Relaxed surfaces of Sr2AlGe3 (P3m1)

Miller indices refer to the conventional cell with roughly a = 4.2 Å, c = 9.8 Å. A slab's termination, or an adsorbate's site, needn't be the most stable one. Unless it was free, the lattice is the bulk crystal's, which may come from another functional.

A (10-12) slab (5 Al, 15 Ge and 10 Sr atoms), relaxed in r2SCAN with the first 6 atoms held:
30
Lattice="4.211 0 0 0 12.3872 0 0 0 27.9516" pbc="T T F"
Al 2.106 9.462 13.595
Ge 0 3.541 13.794
Sr 2.106 5.901 14.009
Sr 0 12.057 13.982
Ge 2.106 2.056 14.216
Ge 0 8.442 14.356
Al 2.106 1.722 7.63
Ge 0 8.06 7.883
Sr 2.106 10.378 8.03
Sr 0 4.344 8.054
Ge 2.106 6.687 8.336
Ge 0 0.652 8.521
Al 0 11.441 10.422
Ge 2.106 5.727 10.857
Sr 2.106 1.874 11.013
Sr 0 8.075 11.079
Ge 0 4.256 11.279
Ge 2.106 10.807 11.528
Al 0 7.102 16.428
Ge 2.106 1.313 16.725
Sr 2.106 9.882 16.935
Sr 0 3.658 16.954
Ge 0 12.243 17.121
Ge 2.106 6.469 17.534
Al 2.106 4.816 19.444
Ge 0 11.369 19.635
Sr 0 7.646 19.898
Sr 2.106 1.404 19.978
Ge 2.106 10.038 20.167
Ge 0 3.91 20.294

A (01-12) slab (5 Al, 15 Ge and 10 Sr atoms), relaxed in r2SCAN with the first 10 atoms held:
30
Lattice="4.211 0 0 0 12.3872 0 0 0 28.7334" pbc="T T F"
Ge 0 3.213 12.051
Ge 2.106 9.214 12.19
Ge 2.106 11.415 13.595
Al 0 4.948 13.794
Sr 2.106 2.104 14.362
Sr 0 8.259 14.39
Ge 2.106 5.36 14.998
Ge 0 11.361 15.138
Ge 0 1.175 16.543
Al 2.106 7.096 16.742
Al 0 0.031 7.982
Ge 2.106 6.469 8.053
Sr 2.106 9.801 8.337
Sr 0 3.825 8.553
Ge 2.106 1.112 8.91
Ge 0 7.089 9.356
Ge 0 9.249 10.673
Al 2.106 2.645 10.885
Sr 0 12.295 11.397
Sr 2.106 6.06 11.503
Sr 0 4.306 17.298
Sr 2.106 10.444 17.323
Ge 0 7.66 17.933
Ge 2.106 1.152 18.041
Ge 2.106 3.254 19.436
Al 0 9.301 19.85
Sr 2.106 6.458 20.243
Sr 0 0.386 20.371
Ge 2.106 10.281 20.663
Ge 0 3.753 20.786

A (0001) slab (2 Al, 6 Ge and 4 Sr atoms), relaxed in r2SCAN with the first 6 atoms held:
12
Lattice="4.211 0 0 -2.1055 3.6469 0 0 0 33.099" pbc="T T F"
Sr 0 0 12.753
Ge 2.106 1.216 15.01
Al 0 2.431 15.387
Sr 0 0 17.712
Ge 2.106 1.216 19.779
Ge 0 2.431 20.73
Sr 0 0 7.825
Ge 2.106 1.216 9.757
Ge 0 2.431 10.66
Sr 0 0 22.782
Ge 2.106 1.216 25.018
Al 0 2.431 25.387

A (10-13) slab (5 Al, 15 Ge and 10 Sr atoms), relaxed in r2SCAN with the first 12 atoms held:
30
Lattice="4.211 0 0 2.1055 14.8304 0 0 0 27.3585" pbc="T T F"
Sr 4.211 6.723 11.427
Al 4.211 10.295 11.729
Ge 2.106 9.144 12.272
Sr 2.106 12.761 12.624
Ge 4.211 1.762 13.209
Ge 2.106 0.223 13.328
Sr 2.106 4.032 13.89
Al 2.106 7.604 14.191
Ge 4.211 6.453 14.734
Sr 4.211 10.071 15.086
Ge 4.211 13.902 15.671
Ge 2.106 12.363 15.79
Sr 4.211 3.824 7.927
Ge 4.211 7.345 8.255
Ge 2.106 5.929 8.407
Sr 2.106 9.563 8.998
Al 2.106 13.171 9.151
Ge 4.211 12.017 9.909
Sr 2.106 0.676 10.203
Ge 2.106 4.485 10.761
Ge 4.211 2.949 10.882
Sr 4.211 1.297 16.353
Al 4.211 4.783 16.595
Ge 2.106 3.834 17.369
Sr 2.106 7.367 17.573
Ge 2.106 10.986 17.998
Ge 4.211 9.618 18.305
Sr 4.211 13.29 18.906
Al 2.106 1.923 19.035
Ge 4.211 0.727 19.515
